Relaxed point defects in Ag12Ge6S12O (P1)

Each is one defect in a periodic cell, named by the atoms that it adds and removes. Nearby atoms may have rearranged, and its site needn't be the most stable one. Unless it was free, the lattice is the bulk crystal's, which may come from another functional.

One interstitial H atom (Ag24Ge12HO2S24, charge +1), loosely relaxed in r2SCAN:
63
Lattice="6.4177 -0.5591 7.2546 7.6435 0.209 -7.6947 3.2848 12.7435 -0.9511" pbc="T T T"
Ge 10.086 9.919 -7.82
Ge 7.732 1.187 -7.056
Ge 8.569 5.115 -7.028
S 11.425 9.648 -6.059
S 10.204 5.239 -5.583
S 9.194 1.082 -5.358
Ag 10.834 7.612 -4.858
Ag 11.95 11.949 -4.85
Ag 8.438 9.476 -4.761
Ag 9.509 3.383 -4.091
Ag 6.058 0.841 -3.982
Ag 7.143 5.25 -3.875
S 8.819 11.712 -3.476
S 7.849 7.604 -3.321
S 6.619 3.127 -2.793
S 12.279 11.024 -2.556
S 11.371 6.88 -2.457
S 5.23 11.155 -2.358
Ag 11.72 4.471 -2.301
S 4.347 7.052 -2.249
Ag 4.705 4.627 -2.116
Ag 13.123 8.662 -2.046
Ag 6.141 8.822 -1.839
Ge 10.26 11.533 -1.756
Ag 10.695 0.182 -1.75
S 10.031 2.568 -1.731
Ge 9.366 7.494 -1.695
Ag 3.653 0.317 -1.541
S 2.992 2.697 -1.44
Ge 7.918 2.865 -0.977
O 8.702 6.317 -0.554
Ge 9.495 9.585 -0.42
S 14.38 9.642 0.119
Ag 13.7 12.031 0.152
Ge 8.043 4.939 0.341
S 7.369 9.876 0.291
Ge 7.153 0.925 0.398
Ag 6.711 12.257 0.389
Ag 11.247 3.535 0.452
Ag 4.278 3.743 0.649
Ag 12.676 7.737 0.736
S 13.033 5.312 0.894
Ag 5.716 7.944 0.938
S 12.138 1.181 0.967
S 6.023 5.52 1.087
S 5.138 1.406 1.221
S 10.758 9.25 1.414
S 9.55 4.723 1.974
S 8.582 0.679 2.119
Ag 10.241 7.102 2.482
Ag 7.975 9.102 2.63
Ag 11.32 11.538 2.604
Ag 5.498 0.475 3.509
Ag 8.897 2.915 3.465
Ag 6.552 4.883 3.511
S 8.193 11.334 3.991
S 7.238 7.299 4.125
S 6.021 2.797 4.708
Ge 8.786 7.136 5.705
Ge 9.625 11.054 5.693
H 7.291 5.333 5.764
Ge 7.275 2.33 6.516
O 7.909 5.553 6.493

One interstitial H atom (Ag24Ge12HO2S24, charge -1), loosely relaxed in r2SCAN:
63
Lattice="6.4177 -0.5591 7.2546 7.6435 0.209 -7.6947 3.2848 12.7435 -0.9511" pbc="T T T"
Ge 10.108 9.939 -7.891
Ge 8.682 5.321 -7.174
Ge 7.68 1.297 -7.099
S 11.423 9.715 -6.082
S 9.154 0.943 -5.441
S 10.036 5.23 -5.389
Ag 10.879 7.612 -4.959
Ag 8.49 9.415 -4.842
Ag 11.585 12.155 -4.666
Ag 9.812 3.072 -4.23
Ag 7.391 5.21 -4.068
Ag 5.813 1.112 -3.859
S 8.877 11.688 -3.53
S 7.827 7.64 -3.322
S 6.359 3.419 -2.8
S 11.385 6.948 -2.511
H 7.916 1.097 -2.354
S 12.267 11.079 -2.447
Ag 11.755 4.549 -2.293
S 4.33 7.016 -2.33
S 5.264 11.215 -2.294
Ag 10.842 0.252 -2.095
Ag 13.178 8.698 -2.063
Ag 3.714 0.433 -1.869
S 10.167 2.593 -1.774
Ag 6.06 8.771 -1.794
Ge 9.367 7.481 -1.726
Ge 10.195 11.55 -1.675
S 3.021 2.748 -1.464
Ge 7.873 2.444 -1.413
Ag 4.784 4.691 -1.236
O 8.782 6.294 -0.556
Ge 9.464 9.544 -0.422
O 1.821 6.442 -0.348
Ag 13.522 12.131 -0.314
Ag 6.516 12.224 -0.096
Ge 8.108 4.733 0.061
S 14.423 9.716 0.104
S 7.357 9.835 0.318
Ge 7.067 0.97 0.468
Ag 11.25 3.542 0.464
Ag 12.714 7.766 0.677
S 13.057 5.337 0.758
S 6.049 5.471 0.933
Ag 5.593 7.877 0.943
S 12.075 1.159 0.966
S 5.02 1.286 1.32
S 10.752 9.212 1.4
Ag 4.356 3.641 1.539
S 9.476 4.682 1.903
S 8.549 0.625 2.128
Ag 10.223 7.022 2.417
Ag 7.866 8.892 2.58
Ag 11.196 11.508 2.628
Ag 6.645 4.773 3.329
Ag 9.041 2.868 3.427
Ag 5.446 0.54 3.682
S 8.255 11.193 3.918
S 7.202 7.182 4.174
S 6.034 2.82 4.715
Ge 8.796 7.094 5.727
Ge 9.613 11.118 5.714
Ge 7.334 2.451 6.511

One interstitial H atom (Ag24Ge12HO2S24, atomic moments summing to 0.7 μB), loosely relaxed in r2SCAN:
63
Lattice="6.4177 -0.5591 7.2546 7.6435 0.209 -7.6947 3.2848 12.7435 -0.9511" pbc="T T T"
O 9.576 6.987 -7.766
Ge 10.128 10.06 -7.822
Ge 8.586 5.498 -7.534
Ge 7.713 1.304 -7.045
S 11.398 9.625 -6.022
S 9.931 5.121 -5.616
S 9.174 0.946 -5.375
Ag 10.752 7.451 -5.003
Ag 8.455 9.381 -4.812
Ag 11.797 11.917 -4.787
Ag 9.735 3.163 -4.199
Ag 7.524 5.083 -4.202
Ag 6.043 1.042 -3.8
S 8.874 11.684 -3.559
S 7.79 7.566 -3.337
S 6.526 3.335 -2.732
S 11.306 6.835 -2.513
S 12.259 10.993 -2.493
Ag 11.754 4.423 -2.359
S 4.338 7.025 -2.25
S 5.203 11.154 -2.35
Ag 13.057 8.618 -2.003
Ag 4.451 4.601 -1.86
Ag 10.636 0.165 -1.817
S 9.976 2.543 -1.752
Ge 10.217 11.509 -1.755
Ag 3.689 0.269 -1.689
Ge 9.31 7.448 -1.726
Ag 6.109 8.737 -1.742
S 2.952 2.614 -1.486
Ge 7.865 2.907 -0.997
O 8.606 6.356 -0.508
Ge 9.455 9.54 -0.439
S 14.399 9.682 0.124
Ag 13.663 12.056 0.099
Ag 6.6 12.152 0.206
S 7.332 9.788 0.304
Ge 7.113 0.926 0.357
Ag 11.302 3.525 0.385
Ge 8.056 4.929 0.403
S 13.035 5.338 0.717
Ag 12.62 7.736 0.734
S 12.121 1.191 1.036
Ag 5.621 7.824 1.038
S 5.055 1.31 1.146
Ag 4.231 3.633 1.21
S 6.081 5.425 1.357
S 10.714 9.231 1.408
S 9.62 4.674 1.964
S 8.523 0.669 2.091
Ag 10.26 7.074 2.523
Ag 7.954 9.029 2.635
Ag 11.281 11.509 2.584
Ag 5.395 0.352 3.428
Ag 8.844 2.898 3.446
Ag 6.618 4.953 3.883
S 8.151 11.28 4.006
S 7.253 7.346 4.248
S 5.959 2.597 4.628
H 6.88 4.898 5.705
Ge 9.62 11.177 5.706
Ge 8.848 7.242 5.819
Ge 7.268 2.413 6.483
